Relaxed point defects in CaAl2O4 (Pnma)

Each is one defect in a periodic cell, named by the atoms that it adds and removes. Nearby atoms may have rearranged, and its site needn't be the most stable one. Unless it was free, the lattice is the bulk crystal's, which may come from another functional.

One interstitial Ca atom (Al32Ca17O64, charge -2), loosely relaxed in r2SCAN:
113
Lattice="-8.907 -5.7335 0 8.907 -5.7335 0 0 -5.7335 10.3142" pbc="T T T"
O 1.115 -9.363 0.186
O -7.826 -6.453 0.184
O 1.051 -6.449 0.199
O 1.072 -3.569 0.19
O 3.837 -9.206 0.683
O -5.074 -6.618 0.661
O 3.779 -6.416 0.72
O 3.836 -3.608 0.691
Al -3.682 -8.014 0.842
Al -0.648 -9.359 0.998
O -2.376 -6.767 0.984
Al -0.641 -6.471 1.033
Al 8.226 -6.441 1.045
Al -3.566 -4.647 0.957
Al -0.66 -3.524 1.025
Al 5.03 -7.762 1.099
Al 5.032 -5.01 1.107
O -2.548 -9.45 1.419
O -2.479 -3.215 1.374
Ca 2.326 -10.788 1.536
Ca -6.701 -7.891 1.617
Ca 2.183 -7.906 1.634
O 6.266 -6.385 1.561
Ca 2.187 -4.995 1.628
O -0.208 -10.755 2.205
O -0.16 -7.918 2.177
O -0.215 -5.002 2.195
O -0.202 -2.128 2.213
Ca -3.74 -6.41 2.724
O 4.198 -7.869 2.938
O 4.195 -4.996 2.941
O -5.214 -7.87 3.219
O 3.642 -10.785 3.266
Ca -2.205 -8.001 3.391
Ca -2.344 -10.719 3.524
Ca 6.547 -7.883 3.528
O 1.819 -6.446 3.57
Ca -2.205 -4.948 3.595
O 1.72 -3.644 3.645
O 1.589 -12.197 3.711
O 1.725 -9.25 3.655
Al 0.481 -10.739 4.01
Al -8.44 -7.889 4.03
Al 0.532 -7.881 4.017
Al 0.544 -5.035 4.008
Al 3.71 -6.441 4.099
Al -5.284 -9.333 4.173
Al 3.611 -9.294 4.169
O -0.807 -12.187 4.434
O -0.713 -9.346 4.431
Al -5.611 -6.461 4.367
O -0.656 -6.465 4.4
O -0.715 -3.544 4.436
O -3.513 -9.295 4.963
O 5.376 -9.328 4.959
O -3.521 -6.45 5.012
O 5.427 -6.448 4.963
O -5.505 -10.76 5.379
O 3.395 -7.866 5.378
O 3.314 -10.778 5.606
O -5.583 -7.875 5.583
O 0.628 -13.607 5.927
O 0.62 -10.763 5.918
O 0.662 -7.886 5.901
O 0.668 -5.024 5.882
Al 5.107 -10.773 6.216
Al -3.742 -10.742 6.226
Al -3.766 -7.865 6.207
Al 5.153 -7.889 6.23
Al -0.609 -12.182 6.295
Al -0.57 -9.322 6.286
Al 8.357 -9.319 6.293
Al -0.555 -6.457 6.271
O -1.843 -13.627 6.75
O -1.808 -7.884 6.734
O -1.804 -5.02 6.714
O -1.846 -10.746 6.755
Ca -6.649 -9.346 6.801
Ca 2.235 -9.301 6.797
Ca 2.281 -6.453 6.77
Ca 2.194 -12.187 6.923
O -4.242 -12.174 7.37
O 4.702 -12.183 7.416
O -4.224 -9.307 7.377
O 4.665 -9.337 7.354
O 0.288 -15.091 8.062
O 0.221 -12.18 8.119
O 0.247 -9.312 8.086
O 0.274 -6.448 8.064
Ca 6.797 -9.367 8.649
O 2.652 -13.616 8.744
O -6.228 -10.757 8.737
Ca -2.114 -9.281 8.665
O 2.647 -7.895 8.697
Ca -2.119 -6.446 8.67
Ca -2.109 -12.205 8.803
O 2.645 -10.749 8.753
Al 3.948 -12.17 9.149
Al -4.975 -9.282 9.128
Al 3.916 -9.346 9.109
Al 0.777 -13.658 9.244
Al -4.977 -12.192 9.155
Al -8.129 -10.774 9.249
Al 0.774 -7.867 9.241
Al 0.738 -10.734 9.266
O -3.74 -13.699 9.369
O 5.17 -10.765 9.529
O -3.731 -10.693 9.48
O -3.733 -7.832 9.523
O -0.867 -13.758 9.988
O 7.964 -10.787 10.069
O -0.958 -10.682 10.086
O -0.926 -7.834 10.05

One interstitial Ca atom (Al32Ca17O64, charge -1, atomic moments summing to 0.6 μB), loosely relaxed in r2SCAN:
113
Lattice="-8.907 -5.7335 0 8.907 -5.7335 0 0 -5.7335 10.3142" pbc="T T T"
O 1.013 -9.305 0.217
O 1.014 -6.462 0.217
O -7.971 -6.268 0.324
O 0.935 -3.766 0.323
O 3.749 -9.331 0.748
O -5.113 -6.486 0.676
O 3.748 -6.436 0.749
O 3.794 -3.548 0.676
Al -0.737 -9.313 1.094
Al -3.878 -7.884 1.137
Al 4.964 -7.884 1.144
Al -0.737 -6.455 1.094
Al 8.171 -6.432 1.06
Al -0.736 -3.601 1.059
Al -3.926 -5.026 1.156
Al 4.981 -5.008 1.156
O -2.666 -9.316 1.623
Ca 2.132 -7.884 1.641
O -2.666 -6.451 1.623
O 6.236 -6.454 1.57
O -2.67 -3.58 1.57
Ca 2.15 -10.763 1.689
Ca 2.15 -5.002 1.687
Ca -6.759 -7.88 2.049
O -0.268 -2.15 2.228
O -0.276 -10.729 2.28
O -0.246 -7.884 2.254
O -0.275 -5.038 2.28
O 4.174 -7.884 2.935
O -4.711 -5.029 2.948
O 4.196 -5.005 2.948
O -4.69 -7.883 2.984
Ca -2.318 -10.757 3.541
Ca -2.329 -7.883 3.549
Ca 6.576 -7.884 3.509
Ca -2.318 -5.009 3.54
O 1.783 -9.301 3.635
O 1.783 -6.466 3.634
O 1.779 -12.156 3.734
O 1.779 -3.61 3.733
Al 0.523 -10.742 4.036
Al 0.517 -7.884 4.043
Al 0.523 -5.025 4.036
Al 3.701 -9.305 4.13
Al -8.436 -7.883 4.095
Al 3.701 -6.462 4.13
Al -5.181 -9.336 4.155
Al -5.18 -6.431 4.156
O -0.72 -12.196 4.421
O -0.725 -9.312 4.413
O -0.725 -6.455 4.413
O -0.72 -3.57 4.42
O 5.447 -9.299 4.909
O 5.447 -6.468 4.908
O -3.454 -9.311 4.969
O -3.454 -6.456 4.969
O -5.466 -10.769 5.386
O 3.441 -10.731 5.386
O -5.477 -7.884 5.391
O 3.432 -7.883 5.398
O 0.667 -13.617 5.927
O 0.653 -10.752 5.896
O 0.581 -7.883 5.948
O 0.653 -5.015 5.895
Al 5.197 -10.751 6.182
Al -3.71 -10.75 6.182
Al -3.764 -7.883 6.244
Al 5.212 -7.883 6.209
Al -0.562 -12.185 6.285
Al -0.654 -9.374 6.253
Al 8.345 -9.316 6.285
Al -0.654 -6.392 6.253
O -1.856 -10.781 6.619
O -1.855 -4.985 6.619
O -1.786 -13.617 6.708
Ca 2.274 -12.163 6.771
Ca -6.633 -9.337 6.772
Ca 2.235 -9.27 6.846
O -1.875 -7.884 6.753
Ca 2.234 -6.497 6.846
O -4.014 -12.113 7.342
O 4.893 -9.387 7.342
O 4.653 -12.179 7.391
O -4.254 -9.321 7.39
O -0.118 -9.548 8.031
O -0.118 -6.219 8.031
O 0.238 -15.036 8.108
O 0.238 -12.198 8.108
O 3.32 -7.883 8.356
Al 0.203 -7.883 8.623
O 2.614 -13.617 8.748
Ca -2.031 -12.184 8.678
O -6.259 -10.791 8.726
O 2.648 -10.709 8.726
Ca -2.283 -9.354 8.713
Ca 6.876 -9.317 8.678
Ca -2.283 -6.414 8.713
Al -4.735 -12.156 9.034
Al 4.172 -9.344 9.034
Al 3.841 -12.179 9.189
Al -5.066 -9.321 9.189
Al 0.737 -13.617 9.289
Al 0.674 -10.767 9.311
Al -8.232 -10.734 9.311
O -3.543 -13.617 9.618
O 5.155 -10.763 9.59
O -3.753 -10.738 9.591
O -3.832 -7.883 9.58
O -1.062 -7.884 10.043
Ca 2.188 -7.884 10.043
O -0.985 -13.617 10.153
O -1.08 -10.793 10.168
O 7.826 -10.709 10.168

One Ca vacancy (Al32Ca15O64, charge +2), loosely relaxed in r2SCAN:
111
Lattice="-8.907 -5.7335 0 8.907 -5.7335 0 0 -5.7335 10.3142" pbc="T T T"
O 1.395 -9.343 0.072
O -7.512 -6.449 0.074
O 1.053 -6.469 0.206
O 1.054 -3.589 0.206
O 2.868 -9.42 0.356
O -6.039 -6.372 0.356
O 3.78 -6.458 0.766
O 3.781 -3.601 0.766
Al -0.642 -6.48 1.072
Al -0.642 -3.578 1.07
Al -0.75 -9.365 1.174
Al -3.813 -8.054 1.199
Al 5.092 -7.739 1.2
Al 8.156 -6.427 1.174
Al 4.984 -5.029 1.166
Al -3.729 -5.029 1.277
O -2.604 -9.37 1.592
O -2.688 -6.512 1.561
O 6.302 -6.423 1.592
Ca 2.173 -5.028 1.629
O -2.686 -3.547 1.561
Ca 2.126 -7.973 1.78
Ca -6.781 -7.821 1.78
O -0.209 -7.918 2.246
O -0.224 -5.028 2.237
O -0.21 -2.141 2.245
O -0.235 -10.763 2.265
O -4.62 -5.03 2.85
O -4.658 -7.859 2.87
O 4.248 -7.933 2.87
O 4.259 -5.03 2.939
Ca -2.25 -10.764 3.622
Ca -2.26 -7.883 3.613
Ca 6.646 -7.906 3.613
O 1.836 -6.456 3.631
Ca -2.239 -5.031 3.642
O 1.836 -3.603 3.631
O 1.837 -12.235 3.705
O 1.836 -9.292 3.706
Al 0.662 -10.763 3.96
Al 3.734 -9.351 4.075
Al -5.144 -9.334 4.109
Al -8.341 -7.876 4.096
Al 0.566 -7.916 4.097
Al 3.763 -6.458 4.11
Al -5.173 -6.441 4.075
Al 0.583 -5.03 4.051
O -0.677 -12.207 4.439
O -0.676 -9.319 4.439
O -0.658 -6.467 4.441
O -0.659 -3.592 4.441
O -3.412 -9.322 4.97
O 5.498 -9.336 4.971
O -3.409 -6.457 4.972
O 5.495 -6.47 4.971
O 3.491 -10.762 5.333
O -5.415 -7.894 5.336
O 3.491 -7.898 5.337
O -5.424 -10.763 5.352
O 0.687 -10.763 5.907
O 0.681 -5.03 5.927
O 0.678 -13.626 5.951
O 0.679 -7.9 5.952
Al -3.703 -10.763 6.232
Al 5.206 -10.763 6.244
Al -3.701 -7.888 6.235
Al 5.206 -7.905 6.235
Al -0.545 -12.178 6.318
Al -0.546 -9.349 6.318
Al 8.362 -9.324 6.335
Al -0.544 -6.469 6.335
Ca 2.314 -12.183 6.713
Ca -6.611 -9.316 6.667
Ca 2.314 -9.343 6.714
Ca 2.296 -6.476 6.668
O -1.809 -13.63 6.782
O -1.818 -10.763 6.775
O -1.809 -7.897 6.781
O -1.795 -5.03 6.778
O -4.182 -12.186 7.414
O 4.724 -12.203 7.423
O -4.182 -9.34 7.415
O 4.724 -9.322 7.422
O 0.247 -15.048 8.119
O 0.212 -12.171 8.116
O 0.212 -9.354 8.115
O 0.247 -6.478 8.12
O -6.281 -10.763 8.467
O 2.64 -13.572 8.603
O 2.64 -7.953 8.603
O 2.661 -10.763 8.747
Ca 6.787 -9.335 8.737
Ca -2.12 -6.458 8.737
Ca -2.173 -12.202 8.755
Ca -2.173 -9.324 8.757
Al -5.11 -12.19 9.059
Al -8.064 -10.763 9.144
Al -5.109 -9.335 9.06
Al 0.798 -13.57 9.186
Al 3.881 -12.196 9.172
Al 3.88 -9.33 9.171
Al 0.799 -7.956 9.186
Al 0.75 -10.762 9.259
O 5.185 -10.763 9.611
O -3.864 -13.519 9.697
O -3.864 -8.007 9.697
O -3.998 -10.763 9.811
O -0.792 -16.496 10.177
O -0.902 -13.719 10.168
O -1.032 -10.763 10.156
O -0.902 -7.806 10.167

One Ca vacancy (Al64Ca31O128, charge -2), relaxed in r2SCAN:
223
Lattice="-8.907 0 10.3142 -8.907 0 -10.3142 -8.907 -11.467 0" pbc="T T T"
O -14.039 -6.475 -9.572
Al -9.596 -0.691 -9.254
Al -12.815 -5.03 -9.167
Ca -15.659 -8.178 -8.68
O -11.552 -3.585 -8.729
O -18.097 -10.75 -8.077
O -9.136 -2.136 -8.085
O -13.586 -7.894 -7.367
O -13.591 -5.026 -7.376
Ca -20.082 -10.75 -6.766
Ca -11.202 -5.015 -6.77
Ca -11.192 -2.144 -6.774
O -16.002 -6.454 -6.713
O -15.998 -9.289 -6.624
O -7.092 -0.745 -6.624
Al -17.19 -10.75 -6.389
Al -17.251 -7.889 -6.283
Al -8.345 -2.144 -6.283
Al -14.098 -9.337 -6.225
Al -14.093 -6.466 -6.218
Al -14.088 -3.59 -6.217
O -18.499 -9.306 -5.894
O -9.592 -3.586 -5.892
O -9.592 -0.728 -5.894
O -12.341 -6.446 -5.354
O -12.343 -3.583 -5.36
O -12.345 -0.717 -5.363
O -12.338 -9.312 -5.341
O -14.375 -5.016 -4.956
O -14.377 -2.152 -4.96
O -14.362 -10.75 -4.935
O -14.365 -7.877 -4.94
O -17.133 -10.75 -4.42
O -17.133 -7.87 -4.394
O -17.126 -5.015 -4.41
O -8.22 -5.019 -4.411
O -8.226 -2.163 -4.393
Al -21.541 -10.75 -4.101
Al -12.63 -10.75 -4.097
Al -12.635 -7.886 -4.097
Al -12.635 -5.018 -4.1
Al -12.632 -2.149 -4.099
Al -18.359 -9.325 -4.027
Al -18.362 -6.451 -4.009
Al -9.454 -6.452 -4.011
Al -9.455 -3.583 -4.009
Al -9.452 -0.708 -4.027
O -19.628 -10.75 -3.582
Ca -15.522 -9.317 -3.562
O -19.627 -7.88 -3.578
O -10.717 -7.878 -3.576
O -10.717 -5.017 -3.578
O -10.72 -2.153 -3.578
Ca -6.615 -0.716 -3.562
Ca -15.514 -6.447 -3.541
Ca -15.514 -3.58 -3.542
Ca -6.608 -3.586 -3.541
O -22.03 -9.314 -2.945
O -13.127 -9.315 -2.922
O -13.126 -6.447 -2.928
O -13.126 -3.589 -2.941
O -13.123 -0.719 -2.945
O -4.22 -0.718 -2.923
O -17.583 -9.315 -2.219
O -8.676 -6.453 -2.223
O -17.582 -6.441 -2.214
O -17.583 -3.581 -2.223
O -8.675 -3.593 -2.214
O -8.677 -0.718 -2.219
O -24.065 -10.75 -1.616
O -15.176 -10.75 -1.576
Ca -19.971 -9.317 -1.608
Ca -11.054 -9.319 -1.599
O -15.175 -7.878 -1.574
Ca -11.064 -6.453 -1.605
Ca -19.966 -6.444 -1.611
O -15.17 -5.011 -1.575
O -6.263 -5.022 -1.575
Ca -11.059 -3.589 -1.611
O -15.16 -2.15 -1.596
O -6.268 -2.155 -1.574
Ca -11.065 -0.716 -1.608
Ca -2.148 -0.714 -1.599
Al -17.091 -10.75 -1.055
Al -22.812 -9.329 -1.139
Al -13.911 -9.315 -1.142
Al -17.089 -7.877 -1.054
Al -8.184 -7.9 -1.054
Al -13.911 -6.443 -1.136
Al -13.907 -3.568 -1.137
Al -5.004 -3.591 -1.136
Al -8.182 -2.156 -1.054
Al -17.091 -2.134 -1.054
Al -13.906 -0.704 -1.139
Al -5.004 -0.718 -1.142
Al -17.085 -5 -1.048
Al -8.178 -5.034 -1.048
O -21.576 -10.75 -0.758
O -21.558 -7.867 -0.766
O -12.652 -2.166 -0.766
O -12.683 -10.75 -0.736
O -12.682 -7.878 -0.737
O -12.674 -5.015 -0.739
O -3.776 -2.155 -0.737
O -18.824 -10.75 -0.198
O -9.94 -10.75 -0.197
O -18.824 -7.874 -0.197
O -9.944 -7.877 -0.196
O -18.826 -5.008 -0.194
O -9.919 -5.025 -0.194
O -18.852 -2.157 -0.196
O -9.917 -2.16 -0.197
O -7.923 -9.307 0.146
O -16.83 -0.726 0.146
O -16.8 -9.31 0.204
O -7.887 -6.48 0.2
O -16.794 -6.432 0.207
O -16.795 -3.554 0.2
O -7.886 -3.602 0.207
O -7.893 -0.724 0.205
O -22.903 -9.295 0.708
O -14.054 -9.312 0.743
O -14.049 -6.435 0.747
O -14.039 -3.559 0.743
O -5.142 -3.599 0.747
O -13.997 -0.739 0.708
O -5.147 -0.722 0.743
Al -12.807 -10.75 1.149
Al -18.555 -9.314 1.064
Al -9.596 -9.343 1.06
Al -21.717 -7.897 1.133
Al -12.809 -7.88 1.147
Al -9.617 -6.473 1.061
Al -18.535 -6.438 1.063
Al -12.815 -5.004 1.147
Al -18.524 -3.561 1.062
Al -9.628 -3.595 1.063
Al -3.902 -2.153 1.147
Al -12.81 -2.137 1.133
Al -9.648 -0.719 1.064
Al -21.87 -10.75 1.176
Ca -15.66 -10.75 1.61
O -20.441 -9.302 1.588
O -11.565 -9.313 1.579
Ca -15.658 -7.857 1.612
O -20.449 -6.444 1.581
O -11.551 -6.448 1.585
Ca -6.747 -5.109 1.615
Ca -15.655 -4.924 1.615
O -11.542 -3.59 1.581
Ca -6.751 -2.177 1.613
Ca -15.659 -1.856 1.635
O -11.534 -0.731 1.588
O -2.658 -0.721 1.579
O -18.041 -10.75 2.225
O -18.04 -7.874 2.226
O -9.136 -7.897 2.229
O -18.042 -5.005 2.227
O -9.135 -5.029 2.227
O -9.133 -2.159 2.226
O -13.6 -10.75 2.933
O -13.597 -7.878 2.935
O -13.592 -5.008 2.938
O -4.69 -2.156 2.935
O -13.586 -2.14 2.947
O -22.453 -10.75 2.973
Ca -20.127 -10.75 3.526
Ca -20.119 -7.888 3.545
Ca -11.192 -7.89 3.54
Ca -11.202 -5.018 3.544
Ca -11.212 -2.146 3.545
O -16.003 -9.314 3.578
O -16.002 -6.443 3.582
O -16.002 -3.579 3.601
O -7.095 -3.59 3.582
O -7.096 -0.72 3.578
Al -17.272 -10.75 4.012
Al -17.267 -7.88 4.014
Al -17.26 -5.009 4.016
Al -8.353 -5.024 4.016
Al -8.36 -2.153 4.014
Al -14.085 -9.316 4.097
Al -14.088 -6.444 4.097
Al -14.093 -3.567 4.096
Al -14.099 -0.696 4.089
Al -5.178 -0.718 4.097
O -18.5 -9.314 4.416
O -18.499 -6.446 4.416
O -9.592 -6.447 4.422
O -9.593 -3.587 4.416
O -9.594 -0.72 4.416
O -12.345 -9.316 4.951
O -12.343 -6.451 4.954
O -12.341 -3.588 4.961
O -12.338 -0.721 4.973
O -14.377 -10.75 5.353
O -14.377 -7.882 5.354
O -14.375 -5.017 5.359
O -14.364 -2.157 5.374
O -17.125 -10.75 5.888
O -17.125 -7.878 5.894
O -8.219 -2.155 5.894
Al -12.632 -7.884 6.214
Al -12.635 -5.015 6.214
Al -12.635 -2.148 6.217
Al -18.36 -9.319 6.306
Al -9.455 -3.582 6.303
Al -9.453 -0.714 6.307
O -19.626 -10.75 6.738
O -10.717 -5.017 6.736
O -10.718 -2.156 6.738
Ca -15.518 -9.318 6.774
Ca -15.513 -6.453 6.773
Ca -6.612 -0.715 6.774
O -13.126 -6.444 7.373
O -13.126 -3.587 7.386
O -17.588 -9.318 8.071
O -8.681 -0.716 8.071
O -15.16 -7.883 8.718
Ca -11.065 -3.581 8.709
Al -13.907 -6.466 9.177
Al -17.032 -10.75 9.317
O -12.674 -5.019 9.575

One Al vacancy (Al31Ca16O64, charge -1, atomic moments summing to 1.7 μB), relaxed in r2SCAN:
111
Lattice="-8.907 -5.7335 0 8.907 -5.7335 0 0 -5.7335 10.3142" pbc="T T T"
O 1.003 -9.318 0.195
O -7.904 -6.449 0.195
O 1.006 -6.445 0.181
O 1.006 -3.588 0.18
O 3.757 -6.445 0.735
O 3.757 -3.589 0.735
O 3.738 -9.317 0.76
O -5.17 -6.45 0.76
Al -0.759 -9.316 1.023
Al 8.148 -6.45 1.023
Al -3.913 -7.882 1.137
Al 4.995 -7.886 1.138
Al -0.736 -6.449 1.055
Al -0.735 -3.584 1.055
Al -3.984 -5.017 1.165
Al 5.018 -5.016 1.163
O -2.657 -9.3 1.536
O 6.25 -6.466 1.537
Ca -6.752 -7.887 1.587
Ca 2.155 -7.88 1.588
O -2.654 -6.446 1.567
Ca 2.157 -5.016 1.617
O -2.654 -3.587 1.567
Ca 1.931 -10.75 1.93
O -0.365 -10.75 2.072
O -0.243 -7.881 2.205
O -0.237 -5.016 2.209
O -0.243 -2.151 2.205
O -4.634 -7.907 2.932
O 4.272 -7.86 2.932
O 4.245 -5.017 2.928
O -4.684 -5.017 2.953
Ca -2.293 -7.879 3.518
Ca 6.616 -7.888 3.521
Ca -2.282 -5.016 3.538
Ca -2.054 -10.752 3.588
O 1.949 -9.1 3.557
O -6.954 -6.667 3.555
O 1.83 -6.414 3.575
O 1.829 -3.618 3.574
Al 0.581 -7.931 4.016
Al -8.326 -7.832 4.017
Al 0.571 -5.016 4.012
Al -5.162 -9.331 4.079
Al 3.734 -9.292 4.09
Al -5.172 -6.475 4.089
Al 3.748 -6.436 4.082
O -0.667 -6.441 4.417
O -0.666 -3.592 4.417
O -0.723 -12.309 4.489
O -0.726 -9.193 4.486
O -3.399 -9.321 4.96
O 5.474 -9.318 4.958
O -3.432 -6.449 4.958
O 5.503 -6.445 4.959
O -5.441 -10.748 5.35
O 3.428 -10.751 5.357
O -5.429 -7.914 5.366
O 3.477 -7.855 5.368
O 0.714 -13.635 5.929
O 0.711 -7.867 5.927
O 0.705 -5.017 5.906
O 0.597 -10.751 6.073
Al -3.711 -10.751 6.207
Al 5.179 -10.75 6.206
Al -3.711 -7.891 6.215
Al 5.194 -7.875 6.214
Al -0.584 -12.221 6.295
Al -0.584 -9.281 6.296
Al 8.379 -9.325 6.294
Al -0.528 -6.442 6.294
Ca 2.313 -12.198 6.74
Ca 2.312 -9.304 6.74
O -1.805 -5.017 6.727
O -1.814 -13.63 6.759
O -1.839 -10.75 6.75
Ca -6.593 -9.327 6.766
O -1.814 -7.871 6.758
Ca 2.313 -6.44 6.765
O -4.219 -12.18 7.385
O 4.681 -12.185 7.374
O -4.219 -9.319 7.385
O 4.681 -9.316 7.374
O 0.241 -15.048 8.087
O 0.224 -12.174 8.081
O 0.224 -9.327 8.081
O 0.241 -6.453 8.086
O 2.636 -13.614 8.731
Ca -2.183 -12.175 8.715
O 2.633 -10.75 8.719
O -6.268 -10.75 8.722
Ca -2.183 -9.325 8.716
Ca 6.739 -9.315 8.68
O 2.636 -7.886 8.731
Ca -2.168 -6.452 8.681
Al -5.025 -12.177 9.193
Al 3.899 -12.18 9.172
Al -5.025 -9.323 9.193
Al 3.899 -9.321 9.171
Al 0.726 -13.628 9.25
Al -8.167 -10.75 9.272
Al 0.721 -10.75 9.252
Al 0.727 -7.872 9.25
O -3.785 -13.612 9.569
O 5.128 -10.75 9.566
O -3.794 -10.75 9.588
O -3.785 -7.889 9.57
O 7.872 -10.75 10.021
O -1.024 -13.608 10.09
O -1.022 -10.75 10.104
O -1.024 -7.892 10.09

One Al vacancy (Al31Ca16O64, charge +1), loosely relaxed in r2SCAN:
111
Lattice="-8.907 -5.7335 0 8.907 -5.7335 0 0 -5.7335 10.3142" pbc="T T T"
O 0.99 -9.318 0.205
O -7.911 -6.426 0.189
O 0.994 -6.445 0.218
O 1.006 -3.571 0.207
O 3.751 -6.419 0.726
O 3.75 -3.58 0.722
O 3.737 -9.303 0.759
O -5.174 -6.442 0.76
Al -0.77 -9.33 1.02
Al 8.142 -6.425 1.023
Al -3.923 -7.873 1.132
Al 4.993 -7.865 1.141
Al -0.746 -6.431 1.075
Al 4.988 -4.999 1.106
Al -0.727 -3.56 1.08
Al -4.013 -5.005 1.175
O -2.666 -9.29 1.531
Ca 2.191 -7.885 1.541
O 6.239 -6.445 1.533
Ca -6.732 -7.86 1.573
O -2.65 -6.433 1.573
Ca 2.162 -5 1.62
O -2.651 -3.564 1.567
Ca 1.897 -10.741 1.971
O -0.43 -10.734 2.12
O -0.239 -4.999 2.234
O -0.241 -2.11 2.249
O -0.261 -7.925 2.307
O -4.608 -7.911 2.931
O 4.286 -7.826 2.933
O 4.263 -4.995 2.925
O -4.695 -4.999 2.951
Ca -2.286 -10.74 3.443
O 1.939 -9.049 3.53
Ca 6.608 -7.879 3.506
Ca -2.32 -7.812 3.496
O -6.938 -6.688 3.546
Ca -2.311 -4.976 3.537
O 1.85 -6.348 3.583
O 1.834 -3.618 3.584
Al 0.738 -7.752 3.917
Al -8.221 -7.884 3.989
Al 0.553 -4.965 4.003
Al -5.152 -9.311 4.074
Al 3.714 -9.264 4.066
Al -5.184 -6.471 4.069
Al 3.777 -6.413 4.084
O -0.67 -6.422 4.393
O -0.669 -3.522 4.421
O -0.667 -12.074 4.516
O 0.062 -10.811 4.483
O -3.268 -9.308 4.961
O 5.456 -9.285 4.956
O -3.432 -6.433 4.959
O 5.532 -6.429 4.959
O -5.407 -10.717 5.346
O 3.403 -10.736 5.35
O -5.41 -7.925 5.362
O 3.44 -7.819 5.367
O 0.481 -8.09 5.718
O 0.678 -13.573 5.902
O 0.499 -10.727 5.928
O 0.693 -5.021 5.886
Al -3.705 -10.734 6.228
Al 5.151 -10.732 6.197
Al -3.722 -7.88 6.225
Al 5.168 -7.859 6.216
Al 8.366 -9.325 6.299
Al -0.59 -6.426 6.266
Al -0.601 -12.265 6.468
Al -0.636 -9.278 6.574
Ca 2.33 -12.191 6.733
Ca 2.306 -9.295 6.71
O -1.816 -5.006 6.71
O -1.82 -13.612 6.758
O -1.817 -10.732 6.814
Ca -6.595 -9.313 6.76
O -1.833 -7.879 6.785
Ca 2.308 -6.418 6.762
O -4.22 -12.164 7.382
O 4.669 -12.172 7.369
O -4.213 -9.31 7.386
O 4.663 -9.298 7.365
O 0.247 -6.495 8.022
O 0.23 -15.03 8.072
O 0.234 -12.158 8.105
O 0.257 -9.323 8.115
O 2.618 -13.605 8.734
O -6.286 -10.741 8.705
O 2.616 -10.74 8.707
Ca 6.729 -9.303 8.69
O 2.621 -7.873 8.714
Ca -2.178 -6.442 8.691
Ca -2.217 -12.166 8.786
Ca -2.245 -9.311 8.835
Al -5.044 -12.167 9.194
Al 3.888 -12.167 9.161
Al -5.053 -9.311 9.194
Al 3.886 -9.305 9.155
Al 0.72 -13.627 9.271
Al -8.171 -10.741 9.264
Al 0.735 -10.746 9.3
Al 0.731 -7.856 9.274
O 5.119 -10.735 9.542
O -3.798 -13.604 9.567
O -3.82 -10.741 9.596
O -3.805 -7.866 9.574
O 7.874 -10.745 10.012
O -1.025 -13.599 10.131
O -1.019 -10.736 10.128
O -1.02 -7.876 10.109

One Al vacancy (Al31Ca16O64, atomic moments summing to 2.6 μB), loosely relaxed in r2SCAN:
111
Lattice="-8.907 -5.7335 0 8.907 -5.7335 0 0 -5.7335 10.3142" pbc="T T T"
O 1.022 -9.334 0.216
O 0.939 -6.578 0.248
O -7.885 -6.434 0.215
O 0.937 -3.458 0.243
O 3.782 -9.323 0.744
O 3.769 -6.457 0.729
O -5.126 -6.444 0.745
O 3.769 -3.577 0.729
Al -0.739 -9.329 1.066
Al -3.899 -7.892 1.138
Al 5.007 -7.876 1.138
Al -0.712 -6.492 1.085
Al 8.168 -6.438 1.066
Al -0.714 -3.542 1.084
Al -3.903 -5.017 1.158
Al 4.986 -5.017 1.155
Ca 2.068 -5.016 1.341
Ca 2.162 -10.75 1.619
O -2.652 -9.319 1.599
Ca -6.732 -7.878 1.633
Ca 2.175 -7.892 1.635
O -2.637 -6.451 1.589
O 6.256 -6.449 1.599
O -2.637 -3.583 1.589
O -0.237 -10.75 2.229
O -0.248 -7.908 2.247
O -0.224 -5.016 2.225
O -0.247 -2.127 2.245
O -4.687 -7.878 2.936
O 4.22 -7.889 2.937
O -4.69 -5.017 2.943
O 4.211 -5.017 2.928
Ca -2.315 -10.75 3.533
Ca -2.308 -7.883 3.55
Ca 6.598 -7.884 3.55
O 1.806 -12.178 3.589
O 1.806 -9.324 3.59
O 1.811 -6.461 3.568
Ca -2.283 -5.017 3.553
O 1.811 -3.573 3.568
Al 0.549 -10.751 4.009
Al -8.357 -7.883 4
Al 0.55 -7.884 4.001
Al 0.584 -5.017 3.979
Al -5.198 -9.324 4.082
Al 3.72 -9.319 4.116
Al -5.186 -6.448 4.116
Al 3.709 -6.444 4.082
O -0.693 -12.177 4.398
O -0.692 -9.325 4.4
O -0.675 -6.455 4.414
O -0.675 -3.58 4.412
O -3.445 -9.321 4.958
O 5.469 -9.32 4.95
O -3.438 -6.448 4.95
O 5.462 -6.448 4.958
O -5.479 -10.751 5.354
O 3.432 -10.75 5.375
O -5.477 -7.879 5.365
O 3.429 -7.889 5.365
O 0.674 -13.617 5.898
O 0.653 -10.751 5.923
O 0.673 -7.885 5.902
O 0.695 -5.017 5.886
Al -0.595 -12.181 6.235
Al -3.745 -10.751 6.214
Al 5.183 -10.751 6.22
Al -0.596 -9.322 6.236
Al -3.737 -7.883 6.209
Al 5.169 -7.884 6.209
Al 8.363 -9.328 6.291
Al -0.545 -6.439 6.292
O -1.815 -13.617 6.698
O -1.811 -10.751 6.733
O -1.815 -7.884 6.696
O -1.795 -5.017 6.72
Ca 2.288 -12.162 6.842
Ca -6.606 -9.31 6.776
Ca 2.287 -9.339 6.843
Ca 2.3 -6.458 6.776
O -4.217 -12.18 7.383
O 4.738 -12.202 7.372
O -4.216 -9.321 7.383
O 4.737 -9.299 7.372
O 0.17 -12.427 7.991
O 0.173 -9.074 7.991
O 0.242 -15.065 8.094
O 0.242 -6.434 8.094
O 2.855 -10.75 8.643
O 2.652 -13.627 8.749
Ca -2.141 -12.205 8.689
Ca -2.139 -9.295 8.688
Ca 6.767 -9.323 8.697
O 2.652 -7.872 8.749
Ca -2.14 -6.443 8.697
O -6.239 -10.75 8.75
Al -4.992 -12.192 9.176
Al 3.935 -12.168 9.157
Al -4.992 -9.308 9.176
Al 3.935 -9.332 9.157
Al 0.741 -13.634 9.312
Al -8.17 -10.749 9.274
Al 0.74 -7.865 9.309
O -3.755 -13.616 9.569
O 5.21 -10.75 9.607
O -3.723 -10.75 9.585
O -3.755 -7.886 9.568
O -1.051 -13.654 10.132
O 7.899 -10.75 10.125
O -1.051 -7.846 10.131
O -1.117 -10.75 10.199
